Relaxed crystal structures

Ir2VGa (I4/mmm), relaxed in r2SCAN:
{"group": "I4/mmm", "cell": {"a": 3.952, "c": 7.08}, "sites": [["Ga", "2a", 0, 0, 0], ["V", "2b", 0, 0, 0.5], ["Ir", "4d", 0, 0.5, 0.25]]}
